Relaxed structures from a DFT study of these cases:
- the reaction C5H13O2Si* + H2O → C5H14O3Si + H* at a full inhibitor layer of trimethoxy(propyl)silane (bound by Si(nPr)(OMe)3 + H* → SiC5H13O2* + CH4O; 2.8 per nm²) on amorphous SiO2 with 4.1 OH per nm²
- H2O adsorbed on a full inhibitor layer of trimethoxy(propyl)silane (bound by Si(nPr)(OMe)3 + H* → SiC5H13O2* + CH4O; 2.8 per nm²) on amorphous SiO2 with 4.1 OH per nm²

They can include metastable forms and reference structures, such as a clean host or a free molecule. Learned potentials proposed many of the starting structures, and made any amorphous part.

A slab (C20H62O69Si33), relaxed in r2SCAN+rVV10 with the first 34 atoms held:
184
Lattice="12.0481 0 0 -0.1842 12.0409 0 0 0 30" pbc="T T F"
H 6.495 8.504 6
H 1.397 2.37 6.221
H 5.891 4.253 6.189
H 11.44 11.547 6.235
O 0.269 11.591 6.618
O 0.771 2.226 6.933
O 8.161 3.645 7.092
H 10.633 4.226 7.212
Si 6.606 3.958 7.436
Si 6.571 8.685 7.449
Si 0.771 0.764 7.654
O 7.192 10.182 7.744
H 2.94 4.14 7.884
Si 9.444 3.98 8.027
O 5.941 2.668 8.148
O 7.549 7.546 8.092
O 5.076 8.57 8.086
O 2.237 0.405 8.21
O 6.488 5.182 8.481
O 9.145 0.083 8.704
O 11.695 0.874 8.784
O 9.067 5.368 8.81
O 3.884 10.753 8.875
O 9.703 2.679 8.951
Si 7.654 6.183 8.968
Si 7.948 10.878 9.001
Si 3.326 0.06 9.346
Si 10.2 1.178 9.301
Si 4.285 9.267 9.312
O 8.806 9.659 9.647
O 2.968 8.441 9.835
O 6.863 11.426 10.101
O 5.329 9.28 10.562
O 2.308 11.819 10.685
Si 3.018 4.304 9.328
O 3.047 5.899 9.461
O 4.471 1.16 9.66
Si 5.361 2.511 9.661
O 4.374 3.735 9.994
O 1.791 3.627 10.146
O 7.307 6.463 10.515
Si 2.861 7.023 10.574
O 6.535 2.619 10.781
O 10.345 1.104 10.905
Si 9.181 9.473 11.221
O 1.41 6.778 11.262
O 10.652 10.045 11.486
O 11.734 3.281 11.565
O 4.127 7.044 11.6
O 9.039 3.177 11.743
Si 1.3 3.333 11.663
O 9.014 7.958 11.738
Si 7.104 11.487 11.715
Si 10.449 2.372 11.924
Si 4.99 8.4 11.925
Si 7.606 2.448 11.984
Si 7.68 7.055 11.966
Si 1.978 0.313 12.11
O 7.937 0.868 12.068
O 8.152 10.344 12.103
O 1.98 1.946 12.198
O 0.281 11.881 12.318
O 6.418 7.939 12.524
O 1.716 4.584 12.646
Si 1.172 6.125 12.732
O 5.867 11.301 12.749
Si 11.392 10.662 12.779
O 4.021 9.268 12.889
O 7.991 5.882 13.012
O 2.7 11.618 13.232
O 11.709 6.117 13.322
O 0.256 9.42 13.279
O 10.713 1.849 13.422
O 7.08 2.834 13.465
O 1.921 7.208 13.704
Si 3.332 10.3 13.93
O 10.351 11.297 13.863
Si 1.117 8.516 14.304
H 5.371 4.803 14.425
Si 5.884 11.369 14.392
Si 10.25 0.741 14.5
H 4.431 3.292 14.468
Si 8.534 5.655 14.528
O 9.241 4.188 14.599
Si 7.343 1.966 14.831
H 3.625 4.841 14.774
O 9.679 6.789 14.831
O 6.16 0.853 14.863
O 8.711 1.089 14.864
H 1.221 2.083 14.893
C 4.551 4.281 14.922
Si 11.263 6.531 14.852
O 2.269 9.497 14.857
O 4.459 10.831 14.94
O 7.003 10.418 15.06
H 9.977 4.109 15.217
H 4.155 7.454 15.179
H 2.759 1.265 15.277
O 0.039 7.866 15.321
H 9.721 9.408 15.353
O 7.343 5.759 15.597
C 1.988 1.939 15.661
H 6.884 6.627 15.673
O 11.093 0.91 15.856
H 2.447 2.904 15.879
O 11.653 5.329 15.869
O 6.013 8.029 15.856
O 7.135 2.86 16.144
C 4.669 7.624 16.127
O 4.785 4.192 16.321
Si 6.803 9.389 16.33
C 9.517 9.479 16.419
H 4.691 6.694 16.696
H 4.129 8.39 16.688
O 8.278 8.839 16.729
H 9.493 10.532 16.706
O 0.261 10.938 16.679
O 1.434 1.431 16.865
Si 0.124 0.477 16.999
H 10.303 8.968 16.968
Si 5.905 3.328 17.125
H 4.775 1.16 17.189
H 2.335 4.821 17.226
H 9.824 3.055 17.365
H 2.055 6.542 17.354
H 0.8 9.098 17.393
H 2.109 10.307 17.392
Si -0.049 5.427 17.485
H 4.875 10.344 17.487
C 1.041 10.148 17.571
H 9.011 0.352 17.703
C 1.765 5.571 17.784
H 8.219 7.287 17.823
C 5.926 10.178 17.754
H 9.413 4.715 17.901
O 11.197 6.776 17.943
H 6.338 11.18 17.913
C 5.109 1.872 17.953
C 10.001 3.82 18.127
H 7.453 5.981 18.076
H 3.137 2.703 18.221
O 11.4 4.106 18.219
O 6.503 4.338 18.264
H 5.861 1.334 18.547
O 7.992 6.652 18.519
H 0.819 10.382 18.617
C 9.083 0.252 18.79
C 11.605 0.672 18.751
C 3.924 2.271 18.844
H 3.038 0.303 18.948
H 11.383 1.727 18.931
H 4.302 5.479 18.889
H 5.709 8.318 18.851
H 10.432 10.785 18.888
C 6.024 9.348 19.042
H 9.67 3.431 19.091
H 8.122 11.602 19.121
H 8.862 1.234 19.215
H 3.665 7.085 19.227
C 10.276 11.813 19.234
H 0.458 0.477 19.345
C 2.164 5.528 19.268
C 10.964 7.2 19.279
H 10.069 7.821 19.29
H 7.072 9.262 19.343
H 4.226 3.056 19.545
C 3.583 6.029 19.5
C 3.353 1.099 19.628
C 6.843 4.005 19.604
H 2.058 4.501 19.629
H 11.816 7.78 19.647
H 7.174 2.966 19.695
H 7.648 4.668 19.919
H 1.471 6.128 19.867
H 10.789 6.349 19.944
H 4.146 10.012 19.899
H 2.486 1.402 20.219
C 5.2 9.937 20.178
H 4.097 0.681 20.31
H 5.984 4.16 20.261
H 10.289 11.765 20.328
H 5.542 10.946 20.425
H 3.879 5.936 20.548
H 5.267 9.327 21.081

A slab (C20H62O69Si33), relaxed in r2SCAN+rVV10 with the first 34 atoms held:
184
Lattice="12.0481 0 0 -0.1842 12.0409 0 0 0 30" pbc="T T F"
H 6.495 8.504 6
H 1.397 2.37 6.221
H 5.891 4.253 6.189
H 11.44 11.547 6.235
O 0.269 11.591 6.618
O 0.771 2.226 6.933
O 8.161 3.645 7.092
H 10.633 4.226 7.212
Si 6.606 3.958 7.436
Si 6.571 8.685 7.449
Si 0.771 0.764 7.654
O 7.192 10.182 7.744
H 2.94 4.14 7.884
Si 9.444 3.98 8.027
O 5.941 2.668 8.148
O 7.549 7.546 8.092
O 5.076 8.57 8.086
O 2.237 0.405 8.21
O 6.488 5.182 8.481
O 9.145 0.083 8.704
O 11.695 0.874 8.784
O 9.067 5.368 8.81
O 3.884 10.753 8.875
O 9.703 2.679 8.951
Si 7.654 6.183 8.968
Si 7.948 10.878 9.001
Si 3.326 0.06 9.346
Si 10.2 1.178 9.301
Si 4.285 9.267 9.312
O 8.806 9.659 9.647
O 2.968 8.441 9.835
O 6.863 11.426 10.101
O 5.329 9.28 10.562
O 2.308 11.819 10.685
Si 3.013 4.302 9.328
O 3.033 5.897 9.464
O 4.47 1.161 9.66
Si 5.358 2.513 9.659
O 4.373 3.738 9.992
O 1.79 3.616 10.145
O 7.311 6.463 10.517
Si 2.856 7.023 10.576
O 6.536 2.621 10.772
O 10.35 1.107 10.906
Si 9.186 9.477 11.221
O 1.409 6.781 11.273
O 10.657 10.048 11.495
O 11.737 3.285 11.574
O 4.129 7.04 11.596
O 9.038 3.179 11.738
Si 1.304 3.329 11.665
O 9.018 7.962 11.736
Si 7.105 11.488 11.713
Si 10.449 2.375 11.925
Si 4.99 8.397 11.921
Si 7.604 2.451 11.976
Si 7.685 7.06 11.966
Si 1.985 0.306 12.117
O 7.935 0.871 12.067
O 8.156 10.348 12.101
O 1.978 1.939 12.202
O 0.295 11.861 12.345
O 6.418 7.94 12.522
O 1.735 4.581 12.641
Si 1.187 6.12 12.743
O 5.867 11.297 12.744
Si 11.385 10.656 12.801
O 4.016 9.262 12.883
O 8.006 5.897 13.017
O 2.723 11.621 13.234
O 0.216 9.401 13.328
O 10.706 1.852 13.423
O 7.062 2.843 13.45
O 11.736 6.091 13.362
O 1.933 7.214 13.706
Si 3.342 10.295 13.932
O 10.334 11.307 13.868
Si 1.118 8.507 14.327
H 4.404 3.301 14.423
H 5.375 4.794 14.431
Si 5.893 11.368 14.386
Si 10.227 0.751 14.502
Si 8.558 5.646 14.526
O 9.243 4.17 14.563
H 3.621 4.862 14.731
O 6.139 0.857 14.848
Si 7.314 1.978 14.819
O 8.688 1.109 14.858
H 1.19 2.091 14.878
C 4.53 4.281 14.895
Si 11.296 6.499 14.896
O 9.712 6.762 14.86
O 2.268 9.504 14.858
O 4.481 10.803 14.941
H 4.256 7.56 15.035
O 7.041 10.446 15.045
H 10.006 4.068 15.143
H 2.697 1.238 15.309
O 0.078 7.829 15.367
H 9.843 9.418 15.391
O 7.369 5.745 15.601
C 1.948 1.956 15.657
H 6.937 6.627 15.687
H 2.44 2.913 15.832
O 6.098 8.039 15.829
O 11.051 0.926 15.867
O 11.673 5.281 15.9
C 4.736 7.652 16.01
O 7.087 2.876 16.125
O 4.722 4.164 16.3
Si 6.869 9.405 16.31
C 9.586 9.494 16.445
H 4.719 6.682 16.51
H 4.192 8.384 16.609
O 8.343 8.845 16.699
H 9.542 10.548 16.724
O 0.272 11.003 16.686
O 1.367 1.527 16.879
Si 0.089 0.528 17.017
H 10.351 8.991 17.033
H 9.57 2.886 17.113
Si 5.858 3.328 17.115
H 4.789 1.136 17.203
H 2.432 6.852 17.215
H 9.143 4.589 17.449
H 0.798 9.16 17.405
H 2.115 10.354 17.396
H 2.077 4.439 17.543
Si 11.815 5.253 17.549
H 4.939 10.285 17.53
C 1.046 10.208 17.579
C 6.012 10.205 17.741
H 8.97 0.363 17.753
C 9.654 3.702 17.833
H 6.361 11.241 17.814
H 8.212 7.301 17.855
C 5.101 1.863 17.962
O 11.094 6.655 17.988
O 11.029 3.952 18.122
H 7.412 6.004 18.054
H 3.102 2.617 18.219
O 6.457 4.355 18.236
C 1.506 5.144 18.154
C 2.244 6.486 18.231
H 4.232 5.671 18.534
O 7.886 6.696 18.537
H 5.872 1.353 18.557
H 0.83 10.447 18.625
H 1.604 7.24 18.7
C 9.055 0.252 18.838
C 11.565 0.714 18.767
C 3.904 2.231 18.849
H 9.157 3.404 18.756
H 11.307 1.765 18.932
H 10.427 10.807 18.906
H 3.084 0.235 18.982
C 3.55 6.382 19.006
H 5.97 8.417 18.966
H 4.06 7.346 19.07
C 6.241 9.471 19.068
H 1.461 4.689 19.152
H 8.108 11.588 19.17
H 8.825 1.226 19.278
C 10.848 6.993 19.348
H 7.312 9.45 19.294
C 10.26 11.83 19.26
H 0.423 0.552 19.362
H 10.488 8.023 19.378
H 4.17 3.041 19.535
C 3.375 1.05 19.65
C 6.627 4.149 19.631
H 10.074 6.352 19.771
H 6.682 3.086 19.883
H 7.548 4.645 19.936
H 11.764 6.922 19.946
H 3.358 6.04 20.027
H 4.404 10.11 20.027
H 2.499 1.333 20.239
H 5.795 4.602 20.176
C 5.479 10.1 20.224
H 4.132 0.665 20.336
H 5.789 11.137 20.38
H 10.29 11.776 20.353
H 5.646 9.555 21.156

A slab (C20H60O68Si33), relaxed in r2SCAN+rVV10 with the first 34 atoms held:
181
Lattice="12.0481 0 0 -0.1842 12.0409 0 0 0 30" pbc="T T F"
H 6.495 8.504 6
H 1.397 2.37 6.221
H 5.891 4.253 6.189
H 11.44 11.547 6.235
O 0.269 11.591 6.618
O 0.771 2.226 6.933
O 8.161 3.645 7.092
H 10.633 4.226 7.212
Si 6.606 3.958 7.436
Si 6.571 8.685 7.449
Si 0.771 0.764 7.654
O 7.192 10.182 7.744
H 2.94 4.14 7.884
Si 9.444 3.98 8.027
O 5.941 2.668 8.148
O 7.549 7.546 8.092
O 5.076 8.57 8.086
O 2.237 0.405 8.21
O 6.488 5.182 8.481
O 9.145 0.083 8.704
O 11.695 0.874 8.784
O 9.067 5.368 8.81
O 3.884 10.753 8.875
O 9.703 2.679 8.951
Si 7.654 6.183 8.968
Si 7.948 10.878 9.001
Si 3.326 0.06 9.346
Si 10.2 1.178 9.301
Si 4.285 9.267 9.312
O 8.806 9.659 9.647
O 2.968 8.441 9.835
O 6.863 11.426 10.101
O 5.329 9.28 10.562
O 2.308 11.819 10.685
Si 3.02 4.302 9.327
O 3.054 5.898 9.459
O 4.471 1.158 9.659
Si 5.362 2.509 9.661
O 4.376 3.733 9.995
O 1.791 3.626 10.142
O 7.299 6.466 10.514
Si 2.863 7.021 10.57
O 6.534 2.608 10.782
O 10.349 1.107 10.905
Si 9.18 9.468 11.221
O 1.412 6.775 11.255
O 10.647 10.042 11.496
O 11.728 3.294 11.558
O 4.125 7.045 11.601
O 9.032 3.171 11.748
Si 1.295 3.334 11.658
O 9.008 7.952 11.736
Si 7.104 11.479 11.716
Si 10.449 2.375 11.923
Si 4.982 8.404 11.923
Si 7.603 2.433 11.987
Si 7.669 7.059 11.966
Si 1.972 0.312 12.11
O 7.945 0.856 12.068
O 8.149 10.334 12.104
O 1.963 1.943 12.195
O 0.283 11.86 12.32
O 6.408 7.944 12.53
O 1.723 4.581 12.642
Si 1.181 6.122 12.725
Si 11.387 10.652 12.793
O 5.874 11.289 12.758
O 4.007 9.278 12.877
O 7.971 5.888 13.015
O 2.697 11.632 13.239
O 11.718 6.115 13.314
O 0.229 9.398 13.302
O 10.731 1.853 13.417
O 7.063 2.802 13.468
O 1.93 7.207 13.696
Si 3.325 10.307 13.927
O 10.36 11.303 13.883
Si 1.116 8.502 14.311
Si 5.9 11.324 14.402
Si 10.277 0.755 14.51
O 9.252 4.177 14.539
H 5.362 4.854 14.516
Si 8.548 5.645 14.514
H 4.471 3.318 14.614
Si 7.353 1.952 14.841
Si 11.275 6.507 14.849
O 9.694 6.778 14.821
O 2.259 9.501 14.85
O 6.213 0.797 14.9
O 8.741 1.104 14.882
H 3.621 4.845 14.899
O 4.457 10.822 14.939
H 1.276 2.329 15.025
C 4.568 4.321 15.043
H 4.328 7.639 14.976
O 6.985 10.316 15.047
H 10.028 4.083 15.104
H 2.721 1.319 15.293
O 0.064 7.826 15.341
H 9.696 9.404 15.403
O 7.389 5.724 15.617
C 2.037 2.037 15.756
O 11.649 5.266 15.829
H 6.952 6.588 15.788
O 11.136 0.946 15.853
H 2.603 2.921 16.049
C 4.64 7.722 16.018
O 7.135 2.879 16.125
O 6.044 7.971 16.081
O 4.839 4.273 16.44
Si 6.83 9.379 16.398
H 4.439 6.773 16.519
H 4.074 8.52 16.5
C 9.522 9.482 16.475
O 0.304 10.99 16.689
O 8.296 8.845 16.831
H 9.512 10.538 16.755
O 1.45 1.495 16.928
Si 0.149 0.522 17.019
H 10.329 8.976 17.001
H 4.838 1.19 17.135
Si 5.966 3.348 17.182
H 2.224 5.397 17.167
H 9.181 4.601 17.349
H 9.524 2.861 17.35
H 0.755 9.134 17.424
H 2.122 10.272 17.39
Si 11.83 5.285 17.474
H 4.99 10.626 17.466
C 1.05 10.173 17.583
C 6.026 10.386 17.728
H 6.552 11.346 17.675
H 9.026 0.383 17.775
C 5.236 1.824 17.937
C 9.655 3.789 17.909
O 11.106 6.694 17.882
C 1.547 5.148 17.992
H 6.016 6.134 17.962
O 11.048 4.018 18.125
H 1.724 4.087 18.21
H 7.736 5.928 18.291
H 6.066 1.256 18.379
O 6.606 4.195 18.411
H 3.336 2.628 18.559
C 6.737 5.594 18.576
H 0.856 10.433 18.629
H 3.174 0.152 18.787
C 11.621 0.722 18.767
H 5.022 7.975 18.785
C 9.114 0.289 18.862
H 11.366 1.776 18.92
H 9.148 3.7 18.87
H 1.867 7.061 18.938
H 9.59 7.606 18.903
H 10.467 10.824 18.926
C 4.162 2.061 18.998
H 4.02 5.673 19.034
C 10.492 7.029 19.116
C 1.891 6.003 19.221
C 6.094 9.831 19.157
H 8.159 11.641 19.208
H 8.901 1.272 19.287
H 4.001 9.304 19.335
H 7.069 9.361 19.332
C 10.315 11.851 19.277
H 0.484 0.569 19.36
C 4.982 8.835 19.456
C 3.617 0.762 19.577
H 6.56 5.834 19.627
H 10.216 6.135 19.685
H 11.172 7.636 19.721
H 4.575 2.681 19.799
C 3.249 5.647 19.807
H 6.025 10.66 19.869
H 4.413 0.178 20.047
H 1.123 5.88 19.993
H 3.237 4.635 20.216
H 2.848 0.948 20.331
H 10.353 11.802 20.37
H 5.049 8.457 20.478
H 3.54 6.333 20.605

A slab (C15H48O66Si32), relaxed in r2SCAN+rVV10 with the first 34 atoms held:
161
Lattice="12.0481 0 0 -0.1842 12.0409 0 0 0 30" pbc="T T F"
H 6.495 8.504 6
H 1.397 2.37 6.221
H 5.891 4.253 6.189
H 11.44 11.547 6.235
O 0.269 11.591 6.618
O 0.771 2.226 6.933
O 8.161 3.645 7.092
H 10.633 4.226 7.212
Si 6.606 3.958 7.436
Si 6.571 8.685 7.449
Si 0.771 0.764 7.654
O 7.192 10.182 7.744
H 2.94 4.14 7.884
Si 9.444 3.98 8.027
O 5.941 2.668 8.148
O 7.549 7.546 8.092
O 5.076 8.57 8.086
O 2.237 0.405 8.21
O 6.488 5.182 8.481
O 9.145 0.083 8.704
O 11.695 0.874 8.784
O 9.067 5.368 8.81
O 3.884 10.753 8.875
O 9.703 2.679 8.951
Si 7.654 6.183 8.968
Si 7.948 10.878 9.001
Si 3.326 0.06 9.346
Si 10.2 1.178 9.301
Si 4.285 9.267 9.312
O 8.806 9.659 9.647
O 2.968 8.441 9.835
O 6.863 11.426 10.101
O 5.329 9.28 10.562
O 2.308 11.819 10.685
Si 3.016 4.296 9.331
O 3.019 5.893 9.461
O 4.469 1.163 9.658
Si 5.361 2.513 9.66
O 4.383 3.744 9.991
O 1.806 3.598 10.157
O 7.302 6.469 10.511
Si 2.855 7.021 10.573
O 6.542 2.611 10.772
O 10.35 1.102 10.904
Si 9.183 9.485 11.224
O 1.412 6.784 11.28
O 10.649 10.047 11.526
O 11.739 3.28 11.561
O 4.137 7.03 11.581
Si 1.307 3.315 11.675
O 9.008 7.971 11.737
Si 7.088 11.501 11.705
O 9.039 3.176 11.75
Si 10.453 2.371 11.92
Si 4.983 8.392 11.918
Si 7.604 2.444 11.984
Si 7.676 7.068 11.955
Si 2 0.286 12.137
O 7.95 0.866 12.067
O 8.138 10.35 12.109
O 1.971 1.923 12.221
O 0.309 11.834 12.381
O 6.414 7.94 12.528
O 1.719 4.576 12.648
Si 1.18 6.12 12.747
O 5.829 11.331 12.703
Si 11.386 10.642 12.839
O 4.008 9.247 12.876
O 8 5.901 13.001
O 11.717 6.109 13.345
O 2.746 11.604 13.254
O 10.723 1.85 13.414
O 0.209 9.386 13.371
O 7.051 2.824 13.454
O 1.926 7.199 13.723
O 10.308 11.294 13.89
Si 3.374 10.274 13.956
H 7.931 10.317 14.332
Si 1.128 8.493 14.362
Si 5.934 11.333 14.357
Si 10.252 0.764 14.51
H 5.192 4.714 14.541
Si 8.537 5.684 14.513
O 9.176 4.198 14.626
H 4.329 3.172 14.724
Si 7.317 1.966 14.83
O 6.178 0.812 14.864
O 8.718 1.136 14.867
Si 11.28 6.501 14.884
O 9.694 6.79 14.85
O 2.294 9.481 14.875
O 7.138 10.39 14.875
O 4.552 10.74 14.943
H 3.472 4.699 15.004
H 10.012 4.116 15.1
C 4.43 4.189 15.121
H 1.376 2.409 15.393
O 0.077 7.803 15.394
H 2.435 0.98 15.506
H 6.819 6.663 15.55
O 7.312 5.838 15.561
O 11.133 0.941 15.832
O 11.613 5.225 15.834
C 2.014 1.823 16.064
O 7.076 2.89 16.112
H 2.833 2.452 16.412
O 4.763 4.189 16.504
H 2.5 6.327 16.747
O 0.222 10.913 16.652
H 9.286 10.976 16.894
Si 12.038 0.401 17.079
H 4.814 1.105 17.132
O 1.286 1.381 17.203
H 9.447 2.574 17.21
Si 5.916 3.27 17.214
H 9.082 4.3 17.329
H 1.891 9.876 17.296
Si 11.716 5.079 17.48
H 0.321 9.111 17.632
C 0.86 10.06 17.602
H 8.571 0.199 17.736
C 9.597 3.468 17.814
H 1.929 4.187 17.76
C 2.186 6.348 17.796
C 5.238 1.71 17.942
H 6.172 6.087 17.929
H 1.543 7.228 17.899
C 8.875 11.269 17.864
O 10.996 3.706 17.958
O 10.869 6.398 17.967
C 1.393 5.072 18.113
H 8.104 10.539 18.116
H 6.082 1.124 18.328
H 7.848 5.72 18.369
H 4.005 7.367 18.418
O 6.548 4.11 18.45
C 6.802 5.496 18.593
H 4.032 5.61 18.629
H 0.87 10.495 18.607
C 11.169 0.41 18.713
H 3.361 2.505 18.669
C 3.403 6.498 18.696
H 3.196 0.016 18.771
H 10.694 1.386 18.83
H 9.148 3.318 18.798
C 9.961 11.327 18.933
C 4.197 1.909 19.048
H 10.475 10.361 18.968
H 1.317 4.946 19.202
C 10.681 6.732 19.333
H 9.968 7.555 19.385
H 11.941 0.38 19.491
C 3.659 0.587 19.579
H 6.588 5.776 19.627
H 3.1 6.619 19.739
H 11.622 7.052 19.792
H 4.64 2.488 19.864
H 10.283 5.885 19.9
H 9.496 11.459 19.916
H 4.28 12.021 20.002
H 2.906 0.741 20.355

A molecule (C5H14O3Si), relaxed in r2SCAN+rVV10:
23
C5H14O3Si
Si 0.848 -0.235 0.12
C -1.561 1.268 -1.796
C -0.934 1.925 -0.573
C -0.55 0.917 0.52
H -0.871 0.568 -2.269
H -2.461 0.712 -1.519
H -1.849 2.012 -2.54
H -0.045 2.486 -0.873
H -1.635 2.657 -0.16
H -0.258 1.455 1.431
H -1.426 0.321 0.804
C 1.467 -0.702 2.699
O 1.176 -1.199 1.404
H 2.217 0.094 2.664
H 1.86 -1.523 3.299
H 0.566 -0.316 3.186
C -0.344 -2.329 -1.069
O 0.589 -1.262 -1.121
H -1.371 -1.95 -1.056
H -0.212 -2.939 -1.962
H -0.183 -2.952 -0.185
O 2.113 0.713 -0.296
H 2.863 0.28 -0.707
